Relaxed structures: Pm-3m ErMg(111) on I4/mmm WSi2(110)

3 cells of ErMg(111) on 4 of WSi2(110), with [11-2] along [1-11]; the film is strained by −1.3% and −2.0% in the plane and +0.6% along its normal. The learned potential PET-MAD placed the film on the substrate, for up to three pairs of terminations. DFT then relaxed up to 6 Å on each side of the interface, with the rest of the substrate held and the rest of the film rigid, and the same atoms of each slab alone.

The interface (18 Er, 18 Mg, 48 Si and 24 W atoms), relaxed in r2SCAN+rVV10:
108
Lattice="9.0159 0 0 -4.4626 7.834 0 0 0 38.4" pbc="T T F"
Si 3.411 0.643 6.566
Si 7.919 0.643 6.566
Si -1.134 3.282 6.567
Si 3.374 3.282 6.567
Si 1.18 4.56 6.566
Si 5.688 4.56 6.566
Si -3.365 7.199 6.567
Si 1.143 7.199 6.567
W 1.141 1.959 6.725
W 5.649 1.959 6.725
W -1.09 5.876 6.725
W 3.418 5.876 6.725
Si 0.017 2.612 8.849
Si 4.525 2.612 8.849
Si -2.215 6.529 8.849
Si 2.293 6.529 8.849
W 0.001 0.002 8.924
W 4.509 0.002 8.924
Si 2.262 1.307 8.85
Si 6.77 1.307 8.85
W -2.23 3.919 8.924
W 2.278 3.919 8.924
Si 0.03 5.224 8.85
Si 4.538 5.224 8.85
Si 3.393 0.648 11.127
Si 7.901 0.648 11.127
W 1.138 1.959 11.127
W 5.646 1.959 11.127
Si -1.117 3.269 11.127
Si 3.392 3.269 11.127
Si 1.162 4.565 11.127
Si 5.67 4.565 11.127
W -1.093 5.875 11.127
W 3.415 5.875 11.127
Si -3.348 7.186 11.127
Si 1.16 7.186 11.127
W 0 0 13.386
W 4.509 0 13.376
Si 2.254 1.31 13.394
Si 6.769 1.307 13.408
Si 0.022 2.606 13.393
Si 4.531 2.607 13.385
W -2.232 3.918 13.376
W 2.278 3.918 13.387
Si 0.023 5.228 13.385
Si 4.533 5.229 13.394
Si -2.216 6.529 13.406
Si 2.3 6.527 13.394
W 1.132 1.949 15.64
W 5.663 1.961 15.617
W -1.101 5.891 15.614
W 3.421 5.887 15.638
Si 7.914 0.644 15.736
Si 3.391 0.662 15.657
Si -1.105 3.273 15.655
Si 3.411 3.259 15.671
Si 1.144 4.575 15.667
Si 5.659 4.575 15.662
Si -3.358 7.195 15.735
Si 1.172 7.183 15.662
W 4.527 0 17.794
W 2.269 3.904 17.808
W 6.774 3.934 17.794
Si 2.299 1.335 17.923
Si 6.746 1.352 17.924
Si 0.006 2.666 17.921
Si 4.49 5.181 17.942
Si 2.281 6.449 17.935
Si -2.155 6.543 17.922
W 0 0.003 18.048
Si 4.556 2.609 18.027
Si 0.01 5.248 18.005
Mg 1.387 2.478 20.133
Mg -3.031 5.423 20.098
Mg 1.753 7.789 20.099
Er 3.172 0.044 20.452
Er 7.376 2.715 20.458
Er 3.008 5.049 20.552
Mg 0.012 0.016 21.507
Mg 4.516 2.578 22.044
Mg 0.019 5.199 21.961
Er 1.483 2.567 23.181
Er 6.001 5.243 23.16
Er 1.596 7.774 23.158
Mg 7.479 2.621 24.065
Mg 3.004 5.136 24.102
Mg -1.413 7.812 24.065
Er 4.509 2.575 25.237
Er 0.016 5.186 25.237
Er 4.54 7.797 25.237
Mg 1.504 2.575 26.326
Mg 6.027 5.186 26.326
Mg 1.534 7.797 26.326
Er 7.512 2.568 27.415
Er 3.019 5.179 27.415
Er -1.474 7.79 27.415
Mg 4.508 2.564 28.556
Mg 0.015 5.176 28.556
Mg 4.538 7.787 28.556
Er 1.5 2.557 29.692
Er 6.024 5.168 29.692
Er 1.531 7.78 29.692
Mg 7.512 2.554 30.695
Mg 3.02 5.165 30.695
Mg -1.473 7.776 30.695
Er 4.503 2.547 31.787
Er 0.01 5.158 31.787
Er 4.533 7.77 31.787

The strained slab of Pm-3m ErMg(111) alone (18 Er and 18 Mg atoms), relaxed in r2SCAN+rVV10:
36
Lattice="9.0159 0 0 -4.4626 7.834 0 0 0 25.6" pbc="T T F"
Mg 1.528 2.599 6.915
Mg -2.965 5.21 6.915
Mg 1.558 7.822 6.915
Er 7.532 2.588 8.076
Er 3.039 5.199 8.076
Er -1.454 7.81 8.076
Mg 4.528 2.59 8.796
Mg 0.035 5.202 8.796
Mg 4.559 7.813 8.796
Er 1.523 2.59 10.011
Er 6.046 5.201 10.011
Er 1.553 7.812 10.011
Mg 7.53 2.584 11.196
Mg 3.037 5.195 11.196
Mg -1.456 7.806 11.196
Er 4.522 2.58 12.185
Er 0.03 5.191 12.185
Er 4.553 7.803 12.185
Mg 1.517 2.58 13.274
Mg 6.04 5.191 13.274
Mg 1.548 7.803 13.274
Er 7.525 2.573 14.364
Er 3.032 5.184 14.364
Er -1.461 7.796 14.364
Mg 4.521 2.57 15.505
Mg 0.028 5.181 15.505
Mg 4.551 7.792 15.505
Er 1.514 2.562 16.641
Er 6.037 5.174 16.641
Er 1.544 7.785 16.641
Mg 7.526 2.559 17.644
Mg 3.033 5.17 17.644
Mg -1.46 7.781 17.644
Er 4.516 2.552 18.736
Er 0.023 5.163 18.736
Er 4.546 7.775 18.736

The strained slab of Pm-3m ErMg(111) alone (18 Er and 18 Mg atoms), relaxed in r2SCAN+rVV10:
36
Lattice="9.0159 0 0 -4.4626 7.834 0 0 0 25.6" pbc="T T F"
Er 0.708 2.338 7.013
Er 5.155 4.904 7.018
Er 0.733 7.479 7.018
Mg 6.7 2.303 8.012
Mg -2.293 7.528 8.011
Mg 2.202 4.915 8.12
Er 3.697 2.26 9.055
Er -0.843 4.899 9.057
Er 3.723 7.529 9.056
Mg 0.685 2.302 10.185
Mg 5.175 4.897 10.189
Mg 0.717 7.487 10.189
Er 6.681 2.281 11.268
Er 2.189 4.89 11.308
Er -2.301 7.502 11.268
Mg 3.669 2.266 12.331
Mg -0.823 4.877 12.331
Mg 3.7 7.489 12.331
Er 0.664 2.266 13.42
Er 5.187 4.877 13.42
Er 0.694 7.489 13.42
Mg 6.676 2.259 14.476
Mg 2.183 4.87 14.476
Mg -2.31 7.482 14.476
Er 3.665 2.251 15.653
Er -0.827 4.862 15.653
Er 3.696 7.473 15.653
Mg 0.66 2.245 16.862
Mg 5.183 4.856 16.862
Mg 0.69 7.468 16.862
Er 6.667 2.24 17.69
Er 2.174 4.851 17.69
Er -2.319 7.463 17.69
Mg 3.659 2.232 18.747
Mg -0.834 4.844 18.747
Mg 3.689 7.455 18.747
